Relaxed structures: Al0.125Ga0.875As/Al0.8125Ga0.1875As0.1875P0.8125 on GaAs(001)

Each layer is strained to the substrate's lattice, and an alloy is one quasirandom cell.

Bulk Al0.8125Ga0.1875As0.1875P0.8125, strained in its (001) plane (Al0.8125Ga0.1875As0.1875P0.8125), relaxed in r2SCAN+rVV10:
{"group": "Pm", "cell": {"a": 7.992, "b": 7.992, "c": 10.678, "beta": 90.0}, "sites": [["Al", "1a", 0.994, 0, 0.5603], ["Al", "1a", 0.9944, 0, 0.0589], ["Al", "1b", 0.5065, 0.5, 0.0602], ["Al", "1b", 0.9936, 0.5, 0.0601], ["Al", "1b", 0.9988, 0.5, 0.5636], ["Al", "2c", 0.25, 0.2502, 0.3191], ["Al", "2c", 0.2506, 0.2552, 0.8155], ["Al", "2c", 0.7497, 0.2501, 0.8104], ["Al", "2c", 0.7499, 0.2508, 0.3117], ["As", "1a", 0.2498, 0, 0.1877], ["As", "1a", 0.2499, 0, 0.6879], ["As", "1b", 0.2502, 0.5, 0.1872], ["Ga", "1a", 0.5055, 0, 0.0596], ["Ga", "1a", 0.506, 0, 0.5605], ["Ga", "1b", 0.5011, 0.5, 0.5636], ["P", "1a", 0.7502, 0, 0.6879], ["P", "1a", 0.7502, 0, 0.188], ["P", "1b", 0.2501, 0.5, 0.6877], ["P", "1b", 0.7498, 0.5, 0.6879], ["P", "1b", 0.7499, 0.5, 0.1879], ["P", "2c", 0.5026, 0.2509, 0.4381], ["P", "2c", 0.5028, 0.2508, 0.9362], ["P", "2c", 0.9971, 0.2509, 0.4386], ["P", "2c", 0.9974, 0.2509, 0.936]]}

A superlattice of the two layers (24 Al, 29 As, 24 Ga and 19 P atoms), relaxed in r2SCAN:
96
Lattice="7.9917 0 0 0 7.9917 0 0 0 32.9761" pbc="T T T"
Ga 4.006 3.998 0.701
Ga 7.983 3.997 0.7
Ga 4.005 7.99 0.707
Al 7.982 7.99 0.701
As 1.995 0 2.107
As 5.997 0.002 2.126
As 1.999 3.996 2.107
As 5.994 3.993 2.128
Ga 1.999 1.998 3.528
Al 5.992 1.996 3.533
Ga 2 5.994 3.525
Ga 5.992 5.994 3.531
As 0 1.998 4.94
As 3.995 1.999 4.942
As 0.002 5.994 4.941
As 3.994 5.993 4.942
Ga 0.003 0 6.355
Ga 3.993 0 6.355
Ga 0.003 3.996 6.354
Ga 3.993 3.996 6.355
As 5.994 0 7.767
As 1.999 3.997 7.767
As 5.993 3.996 7.765
As 1.998 7.991 7.769
Ga 1.998 2 9.178
Ga 5.993 2 9.18
Ga 1.998 5.992 9.178
Ga 5.994 5.992 9.18
As 0.002 1.996 10.593
As 3.993 1.998 10.593
As 0.003 5.995 10.592
As 3.993 5.994 10.592
Ga 0.002 3.997 12.002
Ga 3.993 3.997 12.004
Al 0.001 7.99 12.003
Ga 3.993 7.99 12.006
As 1.995 0 13.422
As 5.996 0.002 13.405
As 1.999 3.996 13.426
As 5.993 3.993 13.409
Ga 1.999 1.996 14.842
Al 5.993 1.995 14.815
Ga 1.999 5.996 14.84
Ga 5.993 5.995 14.812
As 4.012 2.001 16.242
As 7.975 1.997 16.244
As 4.011 5.991 16.243
As 7.977 5.995 16.245
Ga 4.041 0 17.654
Al 7.946 0.001 17.656
Al 4.039 3.995 17.658
Al 7.948 3.995 17.654
P 5.993 0 19.026
As 1.998 3.997 19.021
P 5.993 3.996 19.011
As 1.997 7.991 19.025
Al 5.992 2.006 20.342
Al 5.992 5.986 20.342
Al 1.997 1.999 20.423
Al 1.997 5.993 20.424
P 4.017 2.005 21.69
P 7.968 2.006 21.696
P 4.017 5.987 21.69
P 7.968 5.986 21.697
Ga 4.045 0 22.997
Al 7.943 0 22.993
Ga 4.006 3.996 23.028
Al 7.982 3.996 23.029
As 1.996 0 24.355
P 5.996 0 24.355
P 1.999 3.996 24.353
P 5.993 3.996 24.354
Al 2.002 2.04 25.716
Al 5.991 2 25.661
Al 2.002 5.952 25.716
Al 5.991 5.992 25.661
P 4.019 2.006 27.002
P 7.97 2.006 27
P 4.019 5.986 27.002
P 7.97 5.986 27.001
Ga 4.041 0 28.318
Al 7.946 0 28.309
Al 4.051 3.996 28.328
Al 7.938 3.996 28.326
As 1.994 0 29.68
P 5.997 0 29.686
As 1.999 3.996 29.674
P 5.994 3.996 29.698
Al 5.993 1.997 31.014
Al 5.993 5.995 31.013
Al 1.999 2.001 31.079
Al 2 5.991 31.077
P 4.011 1.998 32.357
P 7.976 1.997 32.358
P 4.01 5.995 32.356
P 7.977 5.995 32.357
